Relaxed crystal structures

BiTeCl (P3m1), relaxed in r2SCAN+D4:
{"group": "P3m1", "cell": {"a": 4.264, "c": 6.373}, "sites": [["Bi", "1a", 0, 0, 0], ["Te", "1c", "2/3", "1/3", 0.2734], ["Cl", "1b", "1/3", "2/3", 0.7372]]}
